Relaxed structures: Ba2LuBiO6

One point defect at a time was put into Ba2LuBiO6: O vacancy (5-fold site); O vacancy (4-fold site); Ba vacancy. The perfect cell has 30 atoms. Its lattice was held, and the atoms relaxed.

Ba2LuBiO6 (C2/m), relaxed in r2SCAN:
{"group": "C2/m", "cell": {"a": 10.434, "b": 6.024, "c": 6.047, "beta": 125.38}, "sites": [["Ba", "4i", 0.2498, 0, 0.7482], ["Bi", "2d", 0, 0.5, 0.5], ["Lu", "2a", 0, 0, 0], ["O", "4i", 0.245, 0.5, 0.7885], ["O", "8j", 0.0226, 0.2544, 0.2779]]}

Ba2LuBiO6 (C2/m), relaxed in r2SCAN+rVV10:
{"group": "C2/m", "cell": {"a": 10.396, "b": 6.001, "c": 6.028, "beta": 125.39}, "sites": [["Ba", "4i", 0.2498, 0, 0.7483], ["Bi", "2d", 0, 0.5, 0.5], ["Lu", "2a", 0, 0, 0], ["O", "4i", 0.2451, 0.5, 0.7884], ["O", "8j", 0.0225, 0.2543, 0.2776]]}

A neutral O vacancy (5-fold site) in Ba2LuBiO6 (C2/m), 30-atom cell, relaxed in r2SCAN:
29
Lattice="-3.5011 0 4.931 6.9333 0 4.9305 -5.2172 9.0359 0.0002" pbc="T T T"
Ba -3.475 5.9 1.265
O -0.603 1.489 1.412
O -0.714 4.45 1.403
Bi -1.722 2.963 2.485
O -2.663 1.467 3.642
O 2.411 1.533 3.607
O -2.754 4.432 3.577
Ba -0.075 6.028 3.638
O -2.806 7.503 3.608
Ba -0.004 0 3.666
O 4.905 0 3.803
O -0.211 3.033 3.926
O -5.428 6.003 3.926
Lu 6.701 0 4.803
Lu 1.711 3.033 4.931
Lu -3.506 6.003 4.931
O 3.681 2.986 5.986
O -1.536 6.05 5.986
Ba 3.275 0 6.064
Ba -1.759 3.136 6.196
O 1.058 1.56 6.32
O 1.002 4.585 6.333
O -4.159 7.476 6.32
O 1.113 7.547 6.342
Bi -0.2 0 7.24
Bi -0.006 6.073 7.415
O -1.038 4.604 8.508
Ba 1.641 3.008 8.568
O -0.947 7.569 8.573

A neutral O vacancy (5-fold site) in Ba2LuBiO6 (C2/m), 30-atom cell, relaxed in PBEsol:
29
Lattice="-3.4884 0 4.9181 6.891 0 4.9054 -5.1897 8.9889 0.0063" pbc="T T T"
Ba -3.461 5.869 1.277
O -0.551 1.478 1.426
O -0.669 4.44 1.426
Bi -1.715 2.948 2.475
O -2.79 4.415 3.54
Ba 0.002 0 3.64
O -2.7 1.449 3.594
O 2.332 1.525 3.553
Ba -0.063 5.993 3.619
O -2.858 7.464 3.56
O 4.839 0 3.842
O -0.249 3.012 3.974
O -5.439 5.977 3.98
Lu 6.657 0 4.784
Lu 1.699 3.016 4.91
Lu -3.491 5.973 4.917
O 3.688 2.976 5.896
O -1.502 6.013 5.903
Ba 3.254 0 6.057
Ba -1.76 3.12 6.189
O 1.1 1.557 6.329
O 1.033 4.549 6.338
O -4.09 7.432 6.336
O 1.15 7.511 6.338
Bi -0.197 0 7.208
Bi -0.014 6.041 7.387
Ba 1.638 2.996 8.531
O -1.089 4.574 8.452
O -0.999 7.54 8.505

A neutral O vacancy (5-fold site) in Ba2LuBiO6 (C2/m), 30-atom cell, relaxed in r2SCAN+rVV10:
29
Lattice="-3.4896 0 4.9149 6.9068 0 4.9118 -5.1982 9.0017 0.0016" pbc="T T T"
Ba -3.46 5.882 1.261
O -0.6 1.485 1.408
O -0.714 4.437 1.397
Bi -1.716 2.953 2.477
O -2.652 1.461 3.633
O 2.407 1.526 3.594
O -2.747 4.416 3.566
Ba -0.074 6.011 3.627
O -2.791 7.476 3.596
Ba -0.005 0 3.663
O 4.886 0 3.783
O -0.209 3.024 3.913
O -5.407 5.978 3.914
Lu 6.678 0 4.788
Lu 1.705 3.024 4.914
Lu -3.493 5.978 4.915
Ba 3.266 0 6.045
O 3.663 2.97 5.965
O -1.535 6.032 5.967
Ba -1.752 3.12 6.175
O 1.046 1.55 6.294
O 0.995 4.565 6.31
O -4.153 7.452 6.296
O 1.109 7.517 6.321
Bi -0.216 0 7.204
Bi -0.008 6.049 7.39
Ba 1.635 2.991 8.541
O -1.038 4.586 8.48
O -0.943 7.54 8.546

A neutral O vacancy (4-fold site) in Ba2LuBiO6 (C2/m), 30-atom cell, relaxed in r2SCAN:
29
Lattice="-3.5011 0 4.931 6.9333 0 4.9305 -5.2172 9.0359 0.0002" pbc="T T T"
Ba -3.587 5.992 1.171
O -0.596 1.751 1.252
O -1.032 4.856 1.554
Bi -1.724 3.054 2.43
Bi -1.701 8.868 2.453
O -2.556 1.451 3.49
O 2.529 1.461 3.461
Ba 0.036 0.032 3.592
O -2.895 4.335 3.647
O -0.14 3.147 3.805
Ba 0.069 5.936 3.831
O -5.424 6.163 3.89
O 5.06 0.214 3.976
O -2.892 7.679 4.01
Lu -3.465 0.031 4.879
Lu 1.765 2.934 4.874
Lu -3.497 5.862 4.874
O 3.638 2.968 5.983
O -6.917 8.929 6.036
Ba 3.524 0.017 6.08
O -1.684 5.918 6.069
O 0.932 1.471 6.163
Ba -1.623 2.888 6.155
O 0.991 4.598 6.222
O 0.826 7.56 6.263
Bi -0.051 6.03 7.402
Ba 1.649 2.869 8.519
O -0.916 4.515 8.537
O -1.153 7.428 8.511

A neutral O vacancy (4-fold site) in Ba2LuBiO6 (C2/m), 30-atom cell, relaxed in PBEsol:
29
Lattice="-3.4884 0 4.9181 6.891 0 4.9054 -5.1897 8.9889 0.0063" pbc="T T T"
Ba -3.562 5.952 1.166
O -0.526 1.729 1.295
O -1.011 4.862 1.575
Bi -1.713 3.04 2.421
Bi -1.697 8.811 2.47
O 2.466 1.467 3.411
O -2.584 1.448 3.472
Ba 0.013 0.031 3.606
O -2.944 4.329 3.583
O -0.169 3.148 3.85
Ba 0.077 5.887 3.829
O -5.429 6.153 3.93
O 5.003 0.252 4.014
O -2.922 7.671 4.037
Lu -3.45 0.03 4.873
Lu 1.754 2.91 4.858
Lu -3.49 5.83 4.856
O 3.653 2.934 5.894
O -6.817 8.835 5.931
O -1.647 5.847 5.986
Ba 3.489 0.016 6.065
Ba -1.605 2.878 6.143
O 0.957 1.448 6.159
O 1.016 4.554 6.225
O 0.854 7.522 6.245
Bi -0.059 6 7.373
O -1.217 7.41 8.424
Ba 1.631 2.844 8.476
O -0.955 4.496 8.509

A neutral O vacancy (4-fold site) in Ba2LuBiO6 (C2/m), 30-atom cell, relaxed in r2SCAN+rVV10:
29
Lattice="-3.4896 0 4.9149 6.9068 0 4.9118 -5.1982 9.0017 0.0016" pbc="T T T"
O -0.598 1.748 1.237
Ba -3.577 5.975 1.176
O -1.043 4.845 1.553
Bi -1.72 3.044 2.423
Bi -1.684 8.819 2.431
O 2.527 1.448 3.45
O -2.536 1.439 3.48
Ba 0.04 0.037 3.576
O -2.887 4.31 3.651
O -0.133 3.138 3.785
Ba 0.061 5.923 3.819
O 5.043 0.208 3.949
O -5.401 6.15 3.876
O -2.864 7.642 3.982
Lu -3.454 0.033 4.863
Lu 1.758 2.921 4.853
Lu -3.489 5.844 4.865
O 3.616 2.955 5.969
O -6.901 8.894 6.031
Ba 3.507 0.018 6.058
O 0.92 1.46 6.134
Ba -1.617 2.879 6.134
O -1.688 5.897 6.06
O 0.983 4.577 6.2
O 0.815 7.535 6.237
Bi -0.053 6.009 7.379
Ba 1.636 2.861 8.489
O -0.905 4.494 8.512
O -1.149 7.4 8.488

A neutral Ba vacancy in Ba2LuBiO6 (C2/m), 30-atom cell, spin-polarized, relaxed in r2SCAN:
29
Lattice="-3.5011 0 4.931 6.9333 0 4.9305 -5.2172 9.0359 0.0002" pbc="T T T"
O -0.892 1.614 1.164
Ba -3.496 6.033 1.231
O -0.838 4.507 1.304
Bi -1.75 2.995 2.471
O -2.792 1.588 3.602
O -2.697 4.505 3.612
O 2.705 1.539 3.656
Ba -0.021 6.013 3.706
O -2.512 7.497 3.656
O 5.127 0 3.778
O -0.139 3.134 3.778
O -5.356 5.902 3.778
Lu 1.682 2.955 4.912
Lu -3.535 6.081 4.913
Lu -3.44 0 4.964
O -1.668 0 6.144
O 3.53 3.087 6.091
O -1.687 5.948 6.091
O 0.824 7.422 6.095
Ba 3.477 0 6.176
Ba -1.78 3.003 6.162
O 0.878 4.529 6.235
O 0.971 1.513 6.344
O -4.246 7.523 6.344
Bi -0.032 0 7.389
Bi -0.034 6.041 7.402
O -0.981 4.531 8.543
O -1.076 7.448 8.532
Ba 1.695 3.023 8.637

A neutral Ba vacancy in Ba2LuBiO6 (C2/m), 30-atom cell, spin-polarized, relaxed in PBEsol:
29
Lattice="-3.4884 0 4.9181 6.891 0 4.9054 -5.1897 8.9889 0.0063" pbc="T T T"
O -0.812 1.627 1.175
Ba -3.486 5.99 1.248
O -0.757 4.5 1.365
Bi -1.744 2.981 2.472
O -2.848 1.552 3.524
O 2.64 1.571 3.573
O -2.78 4.478 3.559
O -2.55 7.418 3.579
Ba -0.03 5.992 3.699
O 5.026 0 3.868
O -0.223 3.133 3.89
O -5.412 5.856 3.897
Lu -3.425 0 4.943
Lu 1.665 2.943 4.898
Lu -3.524 6.046 4.904
O -1.623 0 6.048
O 3.566 3.088 5.97
O -1.624 5.901 5.976
O 0.889 7.362 6.087
Ba 3.451 0 6.151
Ba -1.785 2.999 6.159
O 0.944 4.489 6.277
O 1.053 1.493 6.351
O -4.137 7.496 6.357
Bi -0.034 0 7.358
Bi -0.043 6.008 7.383
O -1.147 7.437 8.436
O -1.079 4.511 8.471
Ba 1.671 2.997 8.611

A neutral Ba vacancy in Ba2LuBiO6 (C2/m), 30-atom cell, spin-polarized, relaxed in r2SCAN+rVV10:
29
Lattice="-3.4896 0 4.9149 6.9068 0 4.9118 -5.1982 9.0017 0.0016" pbc="T T T"
O -0.884 1.607 1.162
Ba -3.485 6.01 1.229
O -0.83 4.491 1.303
Bi -1.744 2.982 2.464
O 2.69 1.536 3.638
O -2.788 1.579 3.586
O -2.692 4.488 3.602
O -2.509 7.465 3.64
Ba -0.022 5.99 3.694
O 5.105 0 3.769
O -0.143 3.121 3.773
O -5.341 5.88 3.774
Lu -3.43 0 4.947
Lu 1.675 2.944 4.896
Lu -3.523 6.057 4.897
O -1.658 0 6.112
Ba -1.776 2.992 6.142
O 3.518 3.079 6.064
O -1.68 5.923 6.065
O 0.825 7.395 6.075
Ba 3.462 0 6.153
O 0.878 4.51 6.216
O 0.973 1.508 6.323
O -4.226 7.494 6.325
Bi -0.034 0 7.363
Bi -0.036 6.019 7.377
O -0.984 4.514 8.515
O -1.08 7.423 8.499
Ba 1.686 3.011 8.608
